Relaxed structures from a DFT study of these cases:
- tetrakis(ethylmethylamido)hafnium adsorbed on a full inhibitor layer of acetic acid (bound by AcOH → C2H3O2* + ½ H2; 7.6 per nm²) on bare Ru(0001)
- the reaction Hf(NEtMe)4 → C12H31HfN4* + H* (by C-H scission; Hf(NEtMe)4 = tetrakis(ethylmethylamido)hafnium) at a full inhibitor layer of acetic acid (bound by AcOH → C2H3O2* + ½ H2; 7.6 per nm²) on bare Ru(0001)
- the reaction Hf(NEtMe)4 → Hf(NEtMe)3* + NEtMe* (Hf(NEtMe)4 = tetrakis(ethylmethylamido)hafnium) at a full inhibitor layer of acetic acid (bound by AcOH → C2H3O2* + ½ H2; 7.6 per nm²) on bare Ru(0001)
- the reaction [C2H3O2]* + Hf(NEtMe)4 → NEtMe* + [C2H3O2]Hf(NEtMe)3* (Hf(NEtMe)4 = tetrakis(ethylmethylamido)hafnium) at a full inhibitor layer of acetic acid (bound by AcOH → C2H3O2* + ½ H2; 7.6 per nm²) on bare Ru(0001)
- tetrakis(ethylmethylamido)hafnium adsorbed on a full inhibitor layer of acetic acid (bound by AcOH → C2H3O2* + ½ H2; 7.6 per nm²), less one molecule per cell, on bare Ru(0001)
- the reaction Hf(NEtMe)4 → C12H31HfN4* + H* (by C-H scission; Hf(NEtMe)4 = tetrakis(ethylmethylamido)hafnium) at a full inhibitor layer of acetic acid (bound by AcOH → C2H3O2* + ½ H2; 7.6 per nm²), less one molecule per cell, on bare Ru(0001)
- the reaction [C2H3O2]* + Hf(NEtMe)4 → NEtMe* + [C2H3O2]Hf(NEtMe)3* (Hf(NEtMe)4 = tetrakis(ethylmethylamido)hafnium) at a full inhibitor layer of acetic acid (bound by AcOH → C2H3O2* + ½ H2; 7.6 per nm²), less one molecule per cell, on bare Ru(0001)
- the reaction Hf(NEtMe)4 → Hf(NEtMe)3* + NEtMe* (Hf(NEtMe)4 = tetrakis(ethylmethylamido)hafnium) at a full inhibitor layer of acetic acid (bound by AcOH → C2H3O2* + ½ H2; 7.6 per nm²), less one molecule per cell, on bare Ru(0001)

They can include metastable forms and reference structures, such as a clean host or a free molecule. Learned potentials proposed many of the starting structures, and made any amorphous part.

A slab (C36H68HfN4O24Ru100), relaxed in r2SCAN+rVV10 with the first 50 atoms held:
233
Lattice="13.485 0 0 -6.7425 11.6784 0 0 0 32.5" pbc="T T F"
Ru 0 1.557 6
Ru 2.697 1.557 6
Ru 5.394 1.557 6
Ru 8.091 1.557 6
Ru 10.788 1.557 6
Ru -1.349 3.893 6
Ru 1.348 3.893 6
Ru 4.045 3.893 6
Ru 6.742 3.893 6
Ru 9.439 3.893 6
Ru -2.697 6.229 6
Ru 0 6.229 6
Ru 2.697 6.229 6
Ru 5.394 6.229 6
Ru 8.091 6.229 6
Ru -4.046 8.564 6
Ru -1.349 8.564 6
Ru 1.348 8.564 6
Ru 4.045 8.564 6
Ru 6.742 8.564 6
Ru -5.394 10.9 6
Ru -2.697 10.9 6
Ru 0 10.9 6
Ru 2.697 10.9 6
Ru 5.394 10.9 6
Ru 1.348 0.779 8.126
Ru 4.045 0.779 8.126
Ru 6.742 0.779 8.126
Ru 9.439 0.779 8.126
Ru 12.136 0.779 8.126
Ru 0 3.114 8.126
Ru 2.697 3.114 8.126
Ru 5.394 3.114 8.126
Ru 8.091 3.114 8.126
Ru 10.788 3.114 8.126
Ru -1.349 5.45 8.126
Ru 1.348 5.45 8.126
Ru 4.045 5.45 8.126
Ru 6.742 5.45 8.126
Ru 9.439 5.45 8.126
Ru -2.697 7.786 8.126
Ru 0 7.786 8.126
Ru 2.697 7.786 8.126
Ru 5.394 7.786 8.126
Ru 8.091 7.786 8.126
Ru -4.046 10.121 8.126
Ru -1.349 10.121 8.126
Ru 1.348 10.121 8.126
Ru 4.045 10.121 8.126
Ru 6.742 10.121 8.126
Ru 0.003 1.562 10.248
Ru 4.05 3.889 10.248
Ru 2.688 6.224 10.242
Ru 5.389 6.223 10.247
Ru 4.044 8.569 10.242
Ru 2.701 1.552 10.253
Ru 5.401 1.555 10.258
Ru 8.09 1.556 10.255
Ru 10.793 1.561 10.26
Ru -1.347 3.893 10.257
Ru 1.351 3.896 10.253
Ru 6.747 3.895 10.261
Ru 9.443 3.887 10.266
Ru -2.704 6.23 10.251
Ru -0.004 6.231 10.252
Ru 8.091 6.221 10.253
Ru -4.044 8.558 10.254
Ru -1.35 8.566 10.257
Ru 1.35 8.566 10.251
Ru 6.748 8.566 10.25
Ru -5.403 10.895 10.258
Ru -2.695 10.897 10.259
Ru -0.005 10.898 10.259
Ru 2.697 10.904 10.256
Ru 5.399 10.908 10.251
Ru 5.392 7.782 12.233
Ru 1.353 0.75 12.282
Ru 4.073 0.792 12.294
Ru 6.776 0.751 12.3
Ru 9.485 0.796 12.303
Ru 12.142 0.779 12.291
Ru 0.038 3.114 12.296
Ru 2.68 3.118 12.287
Ru 5.395 3.09 12.294
Ru 8.098 3.122 12.3
Ru 10.824 3.14 12.31
Ru -1.369 5.446 12.285
Ru 4.039 5.445 12.27
Ru 9.401 5.441 12.305
Ru 1.335 5.481 12.293
Ru 6.684 5.472 12.306
Ru -2.692 7.796 12.297
Ru 0.023 7.775 12.288
Ru 2.733 7.801 12.277
Ru 8.082 7.785 12.282
Ru -4.064 10.144 12.297
Ru -1.367 10.095 12.307
Ru 1.337 10.134 12.293
Ru 4.046 10.104 12.28
Ru 6.726 10.075 12.305
O 1.395 0.578 14.335
O 12.012 0.755 14.341
O 8.133 3.306 14.35
O -1.452 5.336 14.34
O 4.109 5.455 14.319
O 0.182 7.644 14.345
O 7.953 7.848 14.334
O -2.63 7.955 14.35
O 6.958 0.57 14.359
O 9.767 0.847 14.37
O 4.222 0.937 14.36
O 5.336 2.883 14.36
O 0.268 3.102 14.362
O 2.509 3.142 14.352
O 11.013 3.342 14.398
O 9.143 5.316 14.367
O 6.343 5.6 14.418
O 1.299 5.701 14.362
O 3.005 7.925 14.354
O 6.656 9.681 14.394
O -1.482 9.888 14.372
O 4.022 9.916 14.353
O 1.284 10.278 14.364
O -4.169 10.354 14.382
C 10.9 0.824 14.928
C 4.843 1.873 14.93
C 1.391 3.113 14.933
C -1.938 4.345 14.945
C 8.561 4.344 14.924
C 5.2 5.478 14.943
C 0.798 6.71 14.925
C 7.277 8.721 14.935
C -2.077 8.925 14.933
C 3.558 8.901 14.93
C -4.746 11.328 14.936
C 0.791 11.287 14.937
C 10.933 0.864 16.429
C 5.03 1.768 16.417
C 1.397 3.131 16.434
C -1.877 4.409 16.445
C 8.369 4.389 16.411
C 5.083 5.34 16.437
C 0.933 6.821 16.417
C 7.176 8.556 16.427
C 3.712 8.816 16.424
C -2.106 8.918 16.434
C 0.875 11.335 16.435
C -4.738 11.414 16.433
H 7.343 4.107 16.629
H 6.457 7.761 16.627
H 2.699 0.525 16.717
H 4.992 0.725 16.722
H 5.994 2.195 16.683
H 5.156 4.278 16.669
H -0.834 4.472 16.745
H 3.929 7.791 16.715
H 0.974 7.872 16.699
H 1.012 0.019 16.785
H 7.613 0.688 16.78
H 11.877 1.29 16.764
H 10.088 1.437 16.81
H 0.56 2.555 16.826
H 2.335 2.742 16.82
H 1.301 4.166 16.764
H -2.382 5.319 16.775
H 8.583 5.382 16.804
H 4.102 5.68 16.76
H 1.831 6.308 16.754
H 8.138 8.236 16.825
H -2.926 8.298 16.791
H -1.166 8.499 16.796
H 4.506 9.477 16.76
H -2.198 9.935 16.814
H 1.778 10.836 16.776
H 4.114 11.524 16.809
H 4.25 2.317 16.948
H 11.157 3.537 16.905
H 9.018 3.653 16.886
H 0.061 6.373 16.897
H 2.777 9.102 16.904
H 6.838 9.468 16.91
H -4.42 10.482 16.889
H 0.01 10.815 16.852
H 5.877 5.859 16.969
H 7.33 2.551 18.619
H -2.696 11.458 18.591
H 2.906 4.96 18.798
H 2.172 1.278 18.898
H 5.79 3.375 18.882
H 3.29 6.685 18.958
H 7.3 4.231 19.19
H 6.372 0.39 19.267
C 6.806 3.254 19.287
H -0.656 10.331 19.445
C 3.005 5.784 19.508
C -2.433 11.532 19.659
C -0.939 11.318 19.819
C 2.418 1.273 19.97
H 2.024 5.969 19.951
H 5.029 5.354 20.087
H -2.974 10.703 20.149
N 3.845 1.118 20.195
H 9.33 3.864 20.28
H 1.845 0.451 20.427
H 2.055 2.213 20.391
H 8.454 1.539 20.515
N 6.756 2.762 20.647
C 4.05 5.447 20.57
H -0.638 11.374 20.871
C 8.044 2.339 21.158
Hf 4.86 2.491 21.324
C 9.076 3.459 21.262
N 3.775 4.224 21.302
H 4.134 6.293 21.273
H 1.67 4.429 21.61
H 9.999 3.087 21.713
H 8.696 4.277 21.877
H 7.888 1.893 22.145
C 2.613 4.326 22.165
H -2.682 11.497 22.624
H 2.522 3.429 22.788
H 2.689 5.19 22.844
N 4.917 1.652 23.189
H 6.68 3.751 23.329
C 4.448 0.318 23.513
H 5.077 4.373 23.743
H -1.487 11.375 23.931
C 5.896 3.74 24.092
H 3.643 0.343 24.263
C 5.419 2.324 24.373
H 6.249 1.74 24.806
H 6.31 4.192 24.995
H 4.638 2.353 25.151

A slab (C36H68HfN4O24Ru100), relaxed in r2SCAN+rVV10 with the first 50 atoms held:
233
Lattice="13.485 0 0 -6.7425 11.6784 0 0 0 32.5" pbc="T T F"
Ru 0 1.557 6
Ru 2.697 1.557 6
Ru 5.394 1.557 6
Ru 8.091 1.557 6
Ru 10.788 1.557 6
Ru -1.349 3.893 6
Ru 1.348 3.893 6
Ru 4.045 3.893 6
Ru 6.742 3.893 6
Ru 9.439 3.893 6
Ru -2.697 6.229 6
Ru 0 6.229 6
Ru 2.697 6.229 6
Ru 5.394 6.229 6
Ru 8.091 6.229 6
Ru -4.046 8.564 6
Ru -1.349 8.564 6
Ru 1.348 8.564 6
Ru 4.045 8.564 6
Ru 6.742 8.564 6
Ru -5.394 10.9 6
Ru -2.697 10.9 6
Ru 0 10.9 6
Ru 2.697 10.9 6
Ru 5.394 10.9 6
Ru 1.348 0.779 8.126
Ru 4.045 0.779 8.126
Ru 6.742 0.779 8.126
Ru 9.439 0.779 8.126
Ru 12.136 0.779 8.126
Ru 0 3.114 8.126
Ru 2.697 3.114 8.126
Ru 5.394 3.114 8.126
Ru 8.091 3.114 8.126
Ru 10.788 3.114 8.126
Ru -1.349 5.45 8.126
Ru 1.348 5.45 8.126
Ru 4.045 5.45 8.126
Ru 6.742 5.45 8.126
Ru 9.439 5.45 8.126
Ru -2.697 7.786 8.126
Ru 0 7.786 8.126
Ru 2.697 7.786 8.126
Ru 5.394 7.786 8.126
Ru 8.091 7.786 8.126
Ru -4.046 10.121 8.126
Ru -1.349 10.121 8.126
Ru 1.348 10.121 8.126
Ru 4.045 10.121 8.126
Ru 6.742 10.121 8.126
Ru 0.002 1.565 10.244
Ru 4.052 3.892 10.25
Ru -2.705 6.227 10.249
Ru 2.692 6.226 10.247
Ru -4.039 8.557 10.245
Ru 6.744 8.56 10.249
Ru -5.394 10.9 10.247
Ru 5.392 10.906 10.241
Ru 2.7 1.556 10.254
Ru 5.396 1.554 10.256
Ru 8.088 1.554 10.254
Ru 10.79 1.561 10.258
Ru -1.349 3.892 10.256
Ru 1.351 3.897 10.252
Ru 6.745 3.89 10.259
Ru 9.439 3.886 10.264
Ru -0.003 6.23 10.251
Ru 5.388 6.234 10.26
Ru 8.088 6.222 10.256
Ru -1.348 8.564 10.255
Ru 1.352 8.565 10.25
Ru 4.05 8.563 10.252
Ru -2.699 10.895 10.256
Ru -0.007 10.897 10.256
Ru 2.697 10.903 10.255
Ru 6.73 10.127 12.241
Ru 1.347 0.75 12.282
Ru 6.769 0.747 12.295
Ru 4.06 0.78 12.292
Ru 9.483 0.793 12.302
Ru 12.139 0.777 12.285
Ru 0.035 3.114 12.289
Ru 2.68 3.123 12.287
Ru 5.388 3.074 12.296
Ru 8.098 3.113 12.296
Ru 10.82 3.141 12.306
Ru -1.371 5.446 12.281
Ru 4.042 5.448 12.28
Ru 6.685 5.441 12.308
Ru 9.395 5.434 12.308
Ru 1.337 5.482 12.295
Ru -2.692 7.791 12.29
Ru 0.026 7.773 12.288
Ru 2.734 7.807 12.286
Ru 5.443 7.809 12.296
Ru 8.092 7.784 12.275
Ru -4.085 10.131 12.287
Ru -1.376 10.092 12.305
Ru 1.331 10.135 12.288
Ru 4.047 10.109 12.285
O 12.004 0.74 14.344
O 0.257 3.095 14.349
O 8.155 3.254 14.343
O -1.452 5.335 14.335
O 4.13 5.457 14.327
O 0.166 7.638 14.345
O 8.01 7.833 14.331
O -2.635 7.935 14.338
O 1.332 0.533 14.355
O 6.933 0.566 14.351
O 4.178 0.893 14.362
O 9.759 0.853 14.368
O 5.311 2.829 14.358
O 2.498 3.13 14.353
O 11.022 3.337 14.396
O 9.135 5.28 14.378
O 6.368 5.389 14.41
O 1.298 5.703 14.364
O 2.935 7.981 14.351
O 5.781 8.023 14.388
O -1.529 9.891 14.374
O 3.998 9.952 14.359
O -4.307 10.265 14.372
O 1.256 10.275 14.356
C 10.889 0.821 14.929
C 4.807 1.827 14.931
C 1.376 3.092 14.926
C -1.926 4.339 14.942
C 8.57 4.291 14.928
C 5.222 5.381 14.944
C 0.788 6.708 14.926
C 6.922 7.988 14.934
C -2.111 8.917 14.928
C 3.509 8.94 14.931
C -4.844 11.251 14.943
C 0.759 11.28 14.931
C 10.916 0.865 16.43
C 4.969 1.736 16.421
C 1.38 3.063 16.425
C 8.406 4.31 16.419
C -1.843 4.4 16.44
C 5.112 5.268 16.439
C 0.915 6.818 16.419
C 6.996 8.213 16.417
C -2.166 8.907 16.429
C 3.628 8.857 16.427
C -4.824 11.295 16.446
C 0.835 11.325 16.427
H 6.858 9.28 16.604
H 2.714 0.301 16.746
H 4.935 0.696 16.741
H 5.918 2.183 16.713
H 7.42 3.931 16.676
H 4.968 4.218 16.686
H -0.802 4.528 16.722
H 3.783 7.822 16.72
H 0.974 7.868 16.699
H 0.974 0.01 16.822
H 7.458 0.666 16.777
H 11.862 1.279 16.772
H 10.075 1.448 16.804
H 2.222 2.48 16.78
H 0.451 2.645 16.806
H 1.498 4.085 16.793
H -2.399 5.273 16.787
H 8.548 5.315 16.813
H 4.231 5.808 16.784
H 1.801 6.288 16.763
H 7.971 7.91 16.791
H -3.006 8.301 16.766
H -1.242 8.462 16.805
H 4.453 9.471 16.777
H -2.243 9.922 16.815
H 0.04 10.7 16.842
H 1.792 10.935 16.762
H 4.081 11.527 16.815
H 4.168 2.282 16.921
H 11.254 3.5 16.905
H 9.141 3.642 16.868
H 6.005 5.618 16.946
H 0.031 6.389 16.892
H 6.2 7.688 16.938
H 2.704 9.199 16.892
H -4.613 10.315 16.863
H 8.331 2.089 18.41
H 2.909 1.607 18.722
H 6.792 1.401 18.921
H 7.348 5.69 18.924
H 5.146 6.93 18.943
H 3.093 3.327 19.039
H -3.159 11.275 19.194
C 7.741 1.794 19.288
H 10.171 3.12 19.259
H 9.413 4.714 19.322
H 7.557 7.417 19.259
H -1.397 11.384 19.255
C 3.077 2.344 19.517
C 7.137 6.486 19.642
H 8.284 0.968 19.779
H 3.049 5.815 19.822
C 9.796 3.895 19.932
C 5.647 6.618 19.876
C -2.299 11.304 19.865
N 4.308 2.105 20.236
H 2.195 2.304 20.178
N 7.503 2.896 20.196
N 5.063 5.391 20.367
H -2.268 10.351 20.397
H 10.646 4.263 20.511
H 7.655 6.24 20.574
H 5.459 7.43 20.598
C 3.66 5.563 20.703
C 4.35 0.787 20.854
C 8.717 3.348 20.863
Hf 5.668 3.507 20.85
H 3.236 4.643 21.128
H 9.15 2.516 21.445
H 3.513 6.359 21.447
H 3.464 0.642 21.495
H 5.217 0.742 21.527
H 8.445 4.12 21.594
H 7.006 1.724 22.846
N 5.838 3.471 22.884
H 4.504 5.021 23.3
H 6.749 6.044 23.411
C 6.572 2.423 23.567
C 5.314 4.476 23.795
H 5.924 1.846 24.243
H 7.405 2.813 24.167
C 6.359 5.485 24.265
H 4.86 3.982 24.669
H 7.198 4.993 24.76
H 5.927 6.197 24.972

A slab (C24H36O24Ru100), relaxed in r2SCAN+rVV10 with the first 50 atoms held:
184
Lattice="13.485 0 0 -6.7425 11.6784 0 0 0 25" pbc="T T F"
Ru 0 1.557 6
Ru 2.697 1.557 6
Ru 5.394 1.557 6
Ru 8.091 1.557 6
Ru 10.788 1.557 6
Ru -1.349 3.893 6
Ru 1.348 3.893 6
Ru 4.045 3.893 6
Ru 6.742 3.893 6
Ru 9.439 3.893 6
Ru -2.697 6.229 6
Ru 0 6.229 6
Ru 2.697 6.229 6
Ru 5.394 6.229 6
Ru 8.091 6.229 6
Ru -4.046 8.564 6
Ru -1.349 8.564 6
Ru 1.348 8.564 6
Ru 4.045 8.564 6
Ru 6.742 8.564 6
Ru -5.394 10.9 6
Ru -2.697 10.9 6
Ru 0 10.9 6
Ru 2.697 10.9 6
Ru 5.394 10.9 6
Ru 1.348 0.779 8.126
Ru 4.045 0.779 8.126
Ru 6.742 0.779 8.126
Ru 9.439 0.779 8.126
Ru 12.136 0.779 8.126
Ru 0 3.114 8.126
Ru 2.697 3.114 8.126
Ru 5.394 3.114 8.126
Ru 8.091 3.114 8.126
Ru 10.788 3.114 8.126
Ru -1.349 5.45 8.126
Ru 1.348 5.45 8.126
Ru 4.045 5.45 8.126
Ru 6.742 5.45 8.126
Ru 9.439 5.45 8.126
Ru -2.697 7.786 8.126
Ru 0 7.786 8.126
Ru 2.697 7.786 8.126
Ru 5.394 7.786 8.126
Ru 8.091 7.786 8.126
Ru -4.046 10.121 8.126
Ru -1.349 10.121 8.126
Ru 1.348 10.121 8.126
Ru 4.045 10.121 8.126
Ru 6.742 10.121 8.126
Ru 0.003 1.565 10.246
Ru 2.692 6.226 10.248
Ru -4.04 8.557 10.246
Ru -5.395 10.901 10.248
Ru 5.392 10.906 10.242
Ru 2.7 1.556 10.255
Ru 5.397 1.553 10.257
Ru 8.089 1.554 10.255
Ru 10.791 1.561 10.258
Ru -1.348 3.892 10.257
Ru 1.351 3.897 10.254
Ru 4.051 3.891 10.251
Ru 6.744 3.889 10.26
Ru 9.439 3.887 10.265
Ru -2.706 6.227 10.251
Ru -0.002 6.23 10.252
Ru 5.389 6.234 10.26
Ru 8.088 6.222 10.257
Ru -1.348 8.564 10.256
Ru 1.352 8.566 10.252
Ru 4.051 8.563 10.253
Ru 6.745 8.56 10.25
Ru -2.699 10.895 10.257
Ru -0.007 10.897 10.257
Ru 2.697 10.903 10.256
Ru 6.73 10.127 12.244
Ru 1.347 0.75 12.284
Ru 6.768 0.748 12.297
Ru 4.059 0.78 12.292
Ru 9.482 0.793 12.303
Ru 12.139 0.777 12.285
Ru 0.036 3.114 12.294
Ru 2.68 3.124 12.291
Ru 5.388 3.075 12.298
Ru 8.098 3.112 12.297
Ru 10.821 3.14 12.307
Ru -1.37 5.445 12.282
Ru 4.042 5.45 12.281
Ru 6.687 5.441 12.309
Ru 9.398 5.434 12.312
Ru 1.337 5.482 12.297
Ru -2.692 7.791 12.291
Ru 0.026 7.773 12.289
Ru 2.732 7.808 12.287
Ru 5.443 7.809 12.298
Ru 8.093 7.783 12.279
Ru -4.085 10.131 12.288
Ru -1.375 10.092 12.306
Ru 1.331 10.136 12.293
Ru 4.047 10.109 12.286
O 12.006 0.738 14.341
O 8.156 3.251 14.343
O -1.452 5.334 14.334
O 4.13 5.46 14.325
O 0.165 7.638 14.344
O 8.009 7.832 14.337
O -2.634 7.935 14.336
O 1.331 0.532 14.355
O 6.932 0.575 14.355
O 4.175 0.891 14.361
O 9.762 0.854 14.368
O 5.305 2.828 14.363
O 0.258 3.094 14.356
O 2.498 3.128 14.36
O 11.024 3.336 14.395
O 9.135 5.276 14.384
O 6.368 5.388 14.408
O 1.297 5.703 14.364
O 2.933 7.983 14.351
O 5.78 8.023 14.39
O -1.528 9.891 14.373
O 3.997 9.953 14.358
O -4.307 10.264 14.373
O 1.255 10.285 14.364
C 10.893 0.82 14.927
C 4.799 1.826 14.932
C 1.378 3.088 14.933
C -1.925 4.339 14.941
C 8.571 4.285 14.931
C 5.222 5.384 14.942
C 0.788 6.709 14.925
C 6.92 7.986 14.938
C -2.111 8.917 14.927
C 3.507 8.942 14.93
C -4.847 11.249 14.944
C 0.763 11.293 14.936
C 10.924 0.862 16.428
C 4.958 1.728 16.424
C 1.376 3.06 16.434
C 8.4 4.294 16.423
C -1.843 4.401 16.439
C 5.109 5.271 16.436
C 0.913 6.82 16.418
C 6.99 8.213 16.422
C -2.166 8.905 16.427
C 3.624 8.86 16.425
C -4.834 11.291 16.446
C 0.848 11.34 16.433
H 6.854 9.281 16.605
H 4.929 0.685 16.731
H 5.904 2.177 16.717
H 7.409 3.916 16.66
H 4.959 4.22 16.674
H -0.801 4.529 16.719
H 3.778 7.825 16.719
H 0.972 7.871 16.696
H 0.96 0.002 16.816
H 2.699 0.296 16.755
H 7.476 0.681 16.791
H 11.872 1.277 16.765
H 10.085 1.444 16.805
H 2.214 2.475 16.8
H 0.444 2.645 16.808
H 1.493 4.083 16.798
H -2.397 5.277 16.781
H 8.539 5.296 16.826
H 4.23 5.814 16.778
H 1.799 6.29 16.762
H 7.964 7.909 16.801
H -3.007 8.3 16.761
H -1.243 8.46 16.803
H 4.449 9.474 16.775
H -2.244 9.921 16.811
H 1.805 10.946 16.759
H 4.093 11.523 16.81
H 4.152 2.269 16.922
H 11.253 3.502 16.905
H 9.129 3.618 16.871
H 6.004 5.616 16.944
H 0.028 6.392 16.89
H 6.19 7.692 16.94
H 2.699 9.203 16.887
H -4.625 10.309 16.861
H 0.054 10.716 16.851

A slab (C34H65HfN4O22Ru100), relaxed in r2SCAN+rVV10 with the first 50 atoms held:
226
Lattice="13.485 0 0 -6.7425 11.6784 0 0 0 32.5" pbc="T T F"
Ru 0 1.557 6
Ru 2.697 1.557 6
Ru 5.394 1.557 6
Ru 8.091 1.557 6
Ru 10.788 1.557 6
Ru -1.349 3.893 6
Ru 1.348 3.893 6
Ru 4.045 3.893 6
Ru 6.742 3.893 6
Ru 9.439 3.893 6
Ru -2.697 6.229 6
Ru 0 6.229 6
Ru 2.697 6.229 6
Ru 5.394 6.229 6
Ru 8.091 6.229 6
Ru -4.046 8.564 6
Ru -1.349 8.564 6
Ru 1.348 8.564 6
Ru 4.045 8.564 6
Ru 6.742 8.564 6
Ru -5.394 10.9 6
Ru -2.697 10.9 6
Ru 0 10.9 6
Ru 2.697 10.9 6
Ru 5.394 10.9 6
Ru 1.348 0.779 8.126
Ru 4.045 0.779 8.126
Ru 6.742 0.779 8.126
Ru 9.439 0.779 8.126
Ru 12.136 0.779 8.126
Ru 0 3.114 8.126
Ru 2.697 3.114 8.126
Ru 5.394 3.114 8.126
Ru 8.091 3.114 8.126
Ru 10.788 3.114 8.126
Ru -1.349 5.45 8.126
Ru 1.348 5.45 8.126
Ru 4.045 5.45 8.126
Ru 6.742 5.45 8.126
Ru 9.439 5.45 8.126
Ru -2.697 7.786 8.126
Ru 0 7.786 8.126
Ru 2.697 7.786 8.126
Ru 5.394 7.786 8.126
Ru 8.091 7.786 8.126
Ru -4.046 10.121 8.126
Ru -1.349 10.121 8.126
Ru 1.348 10.121 8.126
Ru 4.045 10.121 8.126
Ru 6.742 10.121 8.126
Ru 0.004 1.562 10.248
Ru 2.689 6.226 10.249
Ru 5.388 6.226 10.247
Ru -4.046 8.557 10.248
Ru 4.047 8.565 10.243
Ru 6.746 8.562 10.244
Ru -5.395 10.899 10.244
Ru 5.396 10.907 10.241
Ru 2.703 1.553 10.259
Ru 5.399 1.553 10.262
Ru 8.09 1.555 10.259
Ru 10.79 1.561 10.262
Ru -1.349 3.892 10.258
Ru 1.351 3.897 10.255
Ru 4.052 3.89 10.251
Ru 6.747 3.895 10.261
Ru 9.439 3.89 10.268
Ru -2.705 6.227 10.252
Ru -0.003 6.23 10.255
Ru 8.088 6.227 10.256
Ru -1.35 8.565 10.258
Ru 1.351 8.567 10.255
Ru -2.7 10.896 10.261
Ru -0.004 10.898 10.262
Ru 2.699 10.902 10.26
Ru 5.428 7.801 12.244
Ru 1.35 0.739 12.288
Ru 6.773 0.748 12.307
Ru 4.066 0.784 12.309
Ru 9.485 0.789 12.31
Ru 12.141 0.775 12.287
Ru 0.036 3.11 12.294
Ru 2.678 3.121 12.29
Ru 5.394 3.084 12.299
Ru 8.096 3.123 12.302
Ru 10.818 3.141 12.311
Ru -1.372 5.446 12.285
Ru 4.046 5.449 12.281
Ru 1.337 5.482 12.301
Ru 6.688 5.489 12.314
Ru 9.392 5.452 12.315
Ru -2.706 7.79 12.295
Ru 0.023 7.774 12.292
Ru 2.741 7.806 12.29
Ru 8.066 7.795 12.27
Ru -4.098 10.115 12.293
Ru -1.378 10.092 12.307
Ru 1.343 10.134 12.3
Ru 4.076 10.092 12.289
Ru 6.729 10.089 12.25
O 12.014 0.739 14.341
O 8.133 3.304 14.345
O -1.454 5.331 14.338
O 4.14 5.47 14.333
O 0.169 7.642 14.348
O -2.672 7.942 14.349
O 1.327 0.488 14.357
O 6.929 0.55 14.366
O 9.768 0.82 14.38
O 4.181 0.937 14.388
O 5.311 2.882 14.357
O 0.252 3.073 14.358
O 2.491 3.127 14.351
O 11.008 3.338 14.403
O 9.12 5.328 14.394
O 6.375 5.638 14.414
O 1.297 5.703 14.372
O 3.004 7.95 14.375
O -1.546 9.89 14.364
O 4.184 9.854 14.371
O -4.402 10.169 14.374
O 1.284 10.271 14.375
C 10.903 0.799 14.933
C 4.766 1.906 14.943
C 1.374 3.054 14.93
C -1.917 4.331 14.945
C 8.554 4.333 14.938
C 0.785 6.709 14.932
C -2.134 8.925 14.929
C -4.96 11.149 14.944
C 0.733 11.251 14.946
C 5.232 5.543 14.95
C 3.632 8.877 14.95
C 10.939 0.825 16.434
C 4.841 1.925 16.444
C 1.396 2.944 16.427
C 8.393 4.33 16.43
C -1.786 4.374 16.441
C 0.905 6.825 16.426
C 3.784 8.812 16.446
C -2.194 8.939 16.425
C -5.116 11.09 16.435
C 0.72 11.274 16.447
C 5.157 5.567 16.45
H 5.886 2.031 16.739
H 2.171 2.243 16.725
H 7.487 3.784 16.685
H -0.737 4.517 16.686
H 1.04 7.871 16.694
H 4.804 9.087 16.719
H -6.059 11.548 16.732
H 8.034 0.458 16.792
H 11.91 1.179 16.776
H 10.14 1.457 16.819
H 0.433 2.609 16.804
H 4.292 2.789 16.82
H -2.343 5.234 16.817
H 8.363 5.343 16.821
H 4.117 5.532 16.77
H 1.74 6.227 16.787
H 5.638 6.47 16.825
H 3.543 7.822 16.82
H -1.533 8.162 16.813
H -3.207 8.718 16.758
H -1.876 9.904 16.808
H -5.056 10.065 16.79
H -0.306 11.39 16.793
H 4.046 11.49 16.809
H 4.43 1.011 16.869
H 11.342 3.46 16.908
H 9.233 3.799 16.878
H 1.64 3.92 16.853
H 5.694 4.714 16.859
H -0.016 6.471 16.892
H 3.108 9.536 16.903
H 1.138 10.357 16.857
H -4.304 11.662 16.89
H 7.999 7.707 17.046
H -3.461 6.832 17.864
C 7.675 7.847 18.091
H 6.955 8.669 18.098
H 7.144 6.929 18.388
H -2.805 10.948 18.566
H -0.004 1.014 18.742
H 2.485 1.16 18.914
C -3.743 7.016 18.913
H 5.54 10.521 18.902
N 8.795 8.116 18.974
H 9.247 6.086 19.248
H -1.227 10.527 19.238
H -1.938 8.117 19.38
C -2.172 11.05 19.457
H 4.798 0.442 19.561
H 1.706 2.587 19.595
C 0.502 0.803 19.7
C 1.841 1.512 19.723
H -1.831 6.372 19.662
C -2.487 7.242 19.735
C 6.028 10.441 19.887
N -6.138 11.052 19.893
H 6.081 9.374 20.14
Hf -4.68 9.67 20.317
H -0.152 1.236 20.477
N -2.839 10.487 20.612
H 5.358 10.908 20.624
H 2.365 1.335 20.665
H -2.718 7.397 20.793
H -1.04 9.93 21.533
H 8.364 6.781 21.59
H 5.57 0.765 21.72
C -1.993 10.425 21.789
N 8.34 8.806 22.091
C 5.046 0.107 22.415
C 8.159 7.419 22.452
H -2.484 9.788 22.531
H 4.118 0.599 22.712
H 7.139 7.193 22.789
H -4.993 10.737 22.857
H 6.067 10.135 22.964
C -5.305 9.738 23.197
H 8.843 7.122 23.263
H -1.068 11.673 23.301
C 6.762 9.837 23.751
H -4.611 9.471 24.012
H 6.426 8.883 24.159
H 6.713 10.576 24.554
